Relaxed structures: P63/mmc Ta4AlC3(0001) on P-6m2 WC(10-11)

8 cells of Ta4AlC3(0001) on 6 of WC(10-11), with [1-540] along [11-2-3]; the film is strained by +0.5% and −2.5% in the plane and +1.2% along its normal. The learned potential PET-MAD placed the film on the substrate, for up to three pairs of terminations. DFT then relaxed up to 6 Å on each side of the interface, with the rest of the substrate held and the rest of the film rigid, and the same atoms of each slab alone.

The interface (8 Al, 66 C, 32 Ta and 42 W atoms), relaxed in r2SCAN+rVV10:
148
Lattice="-2.9049 7.5774 0 -7.2623 -3.7887 0 0 0 38.4" pbc="T T F"
C -7.265 -0.844 7.349
C -4.36 -0.844 7.349
C -8.717 2.945 7.349
C -5.812 2.945 7.349
C -2.908 2.945 7.349
C -4.36 6.734 7.349
W -5.808 -2.392 7.636
W -7.26 1.397 7.636
W -4.355 1.397 7.636
W -1.45 1.397 7.636
W -5.808 5.185 7.636
W -2.903 5.185 7.636
C -7.263 -2.931 9.192
C -8.715 0.858 9.192
C -5.81 0.858 9.192
C -2.905 0.858 9.192
C -7.263 4.646 9.192
C -4.358 4.646 9.192
W -7.263 -0.765 9.484
W -4.358 -0.765 9.484
W -8.716 3.023 9.484
W -5.811 3.023 9.484
W -2.906 3.023 9.484
W -4.358 6.812 9.484
C -5.811 -1.276 11.087
C -2.906 -1.276 11.087
C -7.264 2.513 11.087
C -4.359 2.513 11.087
C -1.454 2.513 11.087
C -2.906 6.301 11.087
W -7.262 -2.887 11.391
W -8.715 0.901 11.391
W -5.81 0.901 11.391
W -2.905 0.901 11.391
W -7.262 4.69 11.391
W -4.357 4.69 11.391
C -7.262 0.393 12.97
C -4.357 0.393 12.97
C -1.453 0.393 12.97
C -8.715 4.182 12.97
C -5.81 4.182 12.97
C -2.905 4.182 12.97
W -5.81 -1.223 13.284
W -2.905 -1.223 13.284
W -7.262 2.566 13.284
W -4.357 2.566 13.284
W -1.453 2.566 13.284
W -2.905 6.355 13.284
C -7.265 -1.726 14.857
C -4.359 -1.726 14.857
C -8.715 2.065 14.858
C -5.812 2.064 14.86
C -2.908 2.062 14.859
C -4.356 5.851 14.857
W -7.265 0.445 15.162
W -4.362 0.446 15.157
W -1.457 0.448 15.155
W -8.717 4.24 15.158
W -5.808 4.239 15.162
W -2.904 4.232 15.162
C -5.815 -0.051 16.726
C -2.909 -0.053 16.707
C -7.263 3.735 16.711
C -4.351 3.73 16.721
C -1.453 3.731 16.733
C -2.906 7.526 16.703
W -7.265 -1.671 17.063
W -4.355 -1.66 17.056
W -8.711 2.115 17.061
W -5.825 2.109 17.065
W -2.918 2.104 17.072
W -4.345 5.91 17.057
C -5.805 -2.166 18.694
C -7.263 1.636 18.691
C -4.387 1.571 18.713
C -1.465 1.574 18.69
C -5.776 5.437 18.681
C -2.873 5.438 18.688
W -10.136 3.796 18.836
W -7.234 3.809 18.843
W -5.883 -0.01 18.899
W -2.908 -0.01 18.856
W -4.387 3.786 18.861
W -1.523 3.766 18.891
Ta -5.598 -2.429 21.024
Ta -5.396 5.598 20.999
Ta -1.379 0.899 21.087
Ta -9.512 2.242 21.054
Ta -4.423 0.441 21.179
Ta -6.407 2.708 21.152
Ta -7.5 -0.046 21.289
Ta -3.314 3.241 21.281
C -7.22 -1.826 22.343
C -4.14 -1.361 22.294
C -8.123 3.386 22.319
C -3.95 6.682 22.281
C -3.022 1.495 22.416
C -5.056 3.878 22.372
C -1.959 4.351 22.438
C -6.108 1.024 22.468
Ta -6.913 -3.562 23.601
Ta -2.723 -0.256 23.611
Ta -6.738 4.493 23.609
Ta -5.812 -0.734 23.662
Ta -7.836 1.657 23.68
Ta -4.739 2.12 23.692
Ta -1.636 2.583 23.699
Ta -3.651 4.982 23.651
C -5.51 -2.477 24.983
C -7.495 -0.095 25.006
C -4.402 0.368 24.993
C -1.326 0.835 24.991
C -9.512 2.279 24.992
C -6.419 2.761 24.997
C -3.328 3.228 25.004
C -5.339 5.582 24.985
Ta -7.189 -1.843 26.325
Ta -4.103 -1.37 26.325
Ta -6.1 0.998 26.325
Ta -3.014 1.472 26.325
Ta -8.097 3.366 26.325
Ta -5.011 3.84 26.325
Ta -1.924 4.313 26.325
Ta -3.921 6.681 26.325
C -6.88 -3.584 27.623
C -5.791 -0.742 27.623
C -2.705 -0.269 27.623
C -7.788 1.626 27.623
C -4.702 2.099 27.623
C -1.615 2.573 27.623
C -6.699 4.467 27.623
C -3.612 4.941 27.623
Ta -5.479 -2.485 28.837
Ta -7.476 -0.117 28.837
Ta -4.39 0.357 28.837
Ta -1.303 0.83 28.837
Ta -9.473 2.251 28.837
Ta -6.387 2.725 28.837
Ta -3.3 3.198 28.837
Ta -5.298 5.566 28.837
Al -7.161 -1.87 31.043
Al -4.075 -1.396 31.043
Al -6.072 0.972 31.043
Al -2.985 1.446 31.043
Al -8.069 3.34 31.043
Al -4.983 3.813 31.043
Al -1.896 4.287 31.043
Al -3.893 6.655 31.043

The strained slab of P63/mmc Ta4AlC3(0001) alone (8 Al, 24 C and 32 Ta atoms), relaxed in r2SCAN+rVV10:
64
Lattice="-2.9049 7.5774 0 -7.2623 -3.7887 0 0 0 23.04" pbc="T T F"
Ta -5.526 -2.456 6.605
Ta -7.523 -0.088 6.605
Ta -4.437 0.386 6.605
Ta -1.35 0.859 6.604
Ta -9.521 2.28 6.605
Ta -6.434 2.753 6.605
Ta -3.348 3.227 6.605
Ta -5.345 5.595 6.605
C -7.208 -1.834 7.773
C -4.122 -1.36 7.774
C -6.119 1.008 7.773
C -3.032 1.482 7.774
C -8.116 3.376 7.774
C -5.029 3.849 7.773
C -1.943 4.323 7.774
C -3.94 6.691 7.773
Ta -6.901 -3.575 9.079
Ta -5.811 -0.733 9.079
Ta -2.724 -0.26 9.079
Ta -7.808 1.635 9.079
Ta -4.722 2.108 9.079
Ta -1.635 2.582 9.079
Ta -6.719 4.476 9.079
Ta -3.633 4.95 9.079
C -5.497 -2.479 10.428
C -7.495 -0.111 10.428
C -4.408 0.363 10.428
C -1.322 0.836 10.428
C -9.492 2.257 10.428
C -6.405 2.731 10.428
C -3.319 3.204 10.428
C -5.316 5.572 10.428
Ta -7.181 -1.857 11.75
Ta -4.095 -1.383 11.75
Ta -6.092 0.985 11.75
Ta -3.005 1.458 11.75
Ta -8.089 3.353 11.75
Ta -5.003 3.826 11.75
Ta -1.916 4.3 11.75
Ta -3.913 6.668 11.75
C -5.783 -0.756 13.048
C -2.696 -0.282 13.048
C -7.78 1.612 13.048
C -4.694 2.086 13.048
C -1.607 2.559 13.048
C -9.777 3.98 13.048
C -6.691 4.454 13.048
C -3.604 4.927 13.048
Ta -5.471 -2.498 14.262
Ta -7.468 -0.13 14.262
Ta -4.382 0.343 14.262
Ta -1.295 0.817 14.262
Ta -9.465 2.238 14.262
Ta -6.379 2.711 14.262
Ta -3.292 3.185 14.262
Ta -5.29 5.553 14.262
Al -7.153 -1.883 16.468
Al -4.067 -1.409 16.468
Al -6.064 0.959 16.468
Al -2.977 1.432 16.468
Al -8.061 3.327 16.468
Al -4.974 3.8 16.468
Al -1.888 4.274 16.468
Al -3.885 6.642 16.468
